Relaxed structures: P6322 Ni3N(0001) on I4/mmm WSi2(110)

1 cell of Ni3N(0001) on 1 of WSi2(110), with [2-1-10] along [1-11]; the film is strained by −0.9% and −1.5% in the plane and +1.7% along its normal. The learned potential PET-MAD placed the film on the substrate, for up to three pairs of terminations. DFT then relaxed up to 6 Å on each side of the interface, with the rest of the substrate held and the rest of the film rigid, and the same atoms of each slab alone.

The interface (6 N, 18 Ni, 12 Si and 6 W atoms), relaxed in r2SCAN+rVV10:
42
Lattice="4.508 0 0 -2.2313 3.917 0 0 0 38.4" pbc="T T F"
Si 3.411 0.643 6.726
Si -1.134 3.282 6.726
W 1.142 1.959 6.885
Si 2.262 1.307 9.01
Si 0.017 2.612 9.008
W 0.001 0.002 9.083
Si 3.393 0.648 11.287
W 1.138 1.959 11.287
Si -1.117 3.269 11.287
W 2.277 3.914 13.541
Si 2.254 1.308 13.55
Si 0.025 2.604 13.552
Si 3.39 0.649 15.825
W 1.145 1.956 15.796
Si -1.111 3.265 15.814
W 2.27 3.904 17.996
Si 0.024 2.619 18.099
Si 2.258 1.316 18.165
Ni 1.531 0.087 20.095
Ni -0.758 1.413 20.06
Ni 1.491 2.619 20.089
N 0.001 2.685 21.222
Ni 2.997 0.098 22.233
Ni 2.979 2.664 22.239
Ni 0.763 1.367 22.259
N -0.014 0.066 23.331
Ni 1.503 0.089 24.39
Ni 3.72 1.37 24.394
Ni 1.519 2.661 24.394
N 0.001 2.675 25.454
Ni 2.974 0.084 26.53
Ni 0.765 1.372 26.536
Ni -1.512 2.656 26.53
N -0.017 0.066 27.599
Ni 1.508 0.081 28.659
Ni 3.719 1.382 28.659
Ni 1.505 2.648 28.654
N 0 2.675 29.76
Ni 3.013 0.091 30.81
Ni 0.759 1.339 30.818
Ni 2.972 2.677 30.819
N -0.011 0.068 31.741

The strained slab of P6322 Ni3N(0001) alone (6 N and 18 Ni atoms), relaxed in r2SCAN+rVV10:
24
Lattice="4.508 0 0 -2.2313 3.917 0 0 0 25.6" pbc="T T F"
Ni 1.468 0.117 7.04
Ni 3.714 1.297 7.036
Ni 1.587 2.651 7.038
N 0.008 2.654 7.867
Ni 2.971 0.061 9.089
Ni 0.766 1.367 9.095
Ni -1.494 2.633 9.092
N -0.011 0.045 10.13
Ni 1.507 0.066 11.212
Ni 3.727 1.351 11.218
Ni 1.516 2.635 11.21
N 0.005 2.655 12.275
Ni 2.978 0.064 13.351
Ni 0.768 1.353 13.356
Ni 2.999 2.636 13.35
N -0.014 0.046 14.42
Ni 1.512 0.061 15.48
Ni 3.723 1.362 15.479
Ni 1.509 2.629 15.475
N 0.003 2.655 16.581
Ni 3.017 0.071 17.631
Ni 0.763 1.319 17.639
Ni 2.976 2.657 17.64
N -0.008 0.048 18.561
